Relaxed crystal structures

LiLaSn2 (Cmcm), relaxed in PBE:
{"group": "Cmcm", "cell": {"a": 4.615, "b": 19.27, "c": 4.584}, "sites": [["La", "4c", 0, 0.1071, 0.25], ["Li", "4c", 0, 0.3237, 0.25], ["Sn", "4c", 0, 0.4562, 0.25], ["Sn", "4c", 0, 0.7501, 0.25]]}

LiY5Sn3 (P63/mcm), relaxed in PBE:
{"group": "P6_3/mcm", "cell": {"a": 9.209, "c": 6.579}, "sites": [["Y", "4d", "1/3", "2/3", 0], ["Y", "6g", 0.2803, 0, 0.25], ["Sn", "6g", 0.6264, 0, 0.25], ["Li", "2b", 0, 0, 0]]}

LiZr5Sn3 (P63/mcm), relaxed in PBE:
{"group": "P6_3/mcm", "cell": {"a": 8.704, "c": 5.939}, "sites": [["Zr", "4d", "1/3", "2/3", 0], ["Zr", "6g", 0.2913, 0, 0.25], ["Sn", "6g", 0.6317, 0, 0.25], ["Li", "2b", 0, 0, 0]]}

LiCaSn (P-6m2), relaxed in PBE:
{"group": "P-6m2", "cell": {"a": 4.92, "c": 10.811}, "sites": [["Li", "1a", 0, 0, 0], ["Li", "2h", "1/3", "2/3", 0.3045], ["Ca", "1f", "2/3", "1/3", 0.5], ["Ca", "2i", "2/3", "1/3", 0.1671], ["Sn", "1c", "1/3", "2/3", 0], ["Sn", "2g", 0, 0, 0.3509]]}

LiSc2Sn2 (P4/mbm), relaxed in PBE:
{"group": "P4/mbm", "cell": {"a": 7.263, "c": 4.329}, "sites": [["Li", "2a", 0, 0, 0], ["Sc", "4h", 0.1673, 0.6673, 0.5], ["Sn", "4g", 0.3596, 0.8596, 0]]}

LiY2Sn2 (P4/mbm), relaxed in PBE:
{"group": "P4/mbm", "cell": {"a": 7.569, "c": 4.576}, "sites": [["Li", "2a", 0, 0, 0], ["Y", "4h", 0.171, 0.671, 0.5], ["Sn", "4g", 0.3642, 0.8642, 0]]}

LiSc4Sn3 (P-31m), relaxed in PBE:
{"group": "P-31m", "cell": {"a": 8.441, "c": 5.937}, "sites": [["Li", "2c", "1/3", "2/3", 0], ["Sc", "2d", "1/3", "2/3", 0.5], ["Sc", "6k", 0.2377, 0, 0.247], ["Sn", "6k", 0.6023, 0, 0.2452]]}

LiCa3Sn2 (Pmc21), relaxed in PBE:
{"group": "Pmc2_1", "cell": {"a": 4.999, "b": 9.261, "c": 7.532}, "sites": [["Li", "2a", 0, 0.8109, 0.145], ["Ca", "2a", 0, 0.4369, 0.0013], ["Sn", "2a", 0, 0.122, 0.2422], ["Ca", "2b", 0.5, 0.6795, 0.8162], ["Ca", "2b", 0.5, 0.0448, 0.964], ["Sn", "2b", 0.5, 0.3454, 0.7369]]}

LiTi4Sn3 (P-6c2), relaxed in PBE:
{"group": "P-6c2", "cell": {"a": 8.042, "c": 5.393}, "sites": [["Li", "2c", "1/3", "2/3", 0], ["Ti", "2e", "2/3", "1/3", 0], ["Ti", "6k", 0.2328, 0.0077, 0.25], ["Sn", "6k", 0.6011, -0.0071, 0.25]]}

LiY4Sn4 (P21/c), relaxed in PBE:
{"group": "P2_1/c", "cell": {"a": 8.256, "b": 8.245, "c": 7.517, "beta": 107.28}, "sites": [["Li", "2a", 0, 0, 0], ["Y", "4e", 0.3079, 0.1856, 0.4366], ["Y", "4e", 0.2505, 0.8265, 0.753], ["Sn", "4e", 0.0135, 0.3723, 0.1397], ["Sn", "4e", 0.4235, 0.9656, 0.1574]]}

LiSc4Sn4 (P21/c), relaxed in PBE:
{"group": "P2_1/c", "cell": {"a": 7.836, "b": 7.908, "c": 7.102, "beta": 107.05}, "sites": [["Li", "2a", 0, 0, 0], ["Sc", "4e", 0.3195, 0.1924, 0.4462], ["Sc", "4e", 0.2517, 0.8346, 0.7508], ["Sn", "4e", 0.018, 0.3612, 0.1412], ["Sn", "4e", 0.418, 0.9633, 0.1653]]}

LiSc4Sn3 (P-6c2), relaxed in PBE:
{"group": "P-6c2", "cell": {"a": 8.465, "c": 5.926}, "sites": [["Li", "2c", "1/3", "2/3", 0], ["Sc", "2e", "2/3", "1/3", 0], ["Sc", "6k", 0.2386, 0.0005, 0.25], ["Sn", "6k", 0.6037, -0.0016, 0.25]]}

LiTi5Sn3 (Cmcm), relaxed in PBE:
{"group": "Cmcm", "cell": {"a": 14.094, "b": 8.136, "c": 5.712}, "sites": [["Ti", "4a", 0, 0, 0], ["Ti", "8e", 0.3279, 0, 0], ["Sn", "4c", 0, 0.3396, 0.25], ["Sn", "8g", 0.3418, 0.3265, 0.25], ["Li", "4c", 0, 0.6601, 0.25], ["Ti", "8g", 0.3301, 0.6652, 0.25]]}

LiTi5Sn3 (P-62m), relaxed in PBE:
{"group": "P-62m", "cell": {"a": 8.184, "c": 5.695}, "sites": [["Ti", "1a", 0, 0, 0], ["Li", "2c", "1/3", "2/3", 0], ["Sn", "3f", 0.3446, 0, 0], ["Sn", "1b", 0, 0, 0.5], ["Sn", "2d", "1/3", "2/3", 0.5], ["Ti", "3g", 0.3315, 0, 0.5], ["Ti", "6i", 0.6691, 0, 0.2682]]}
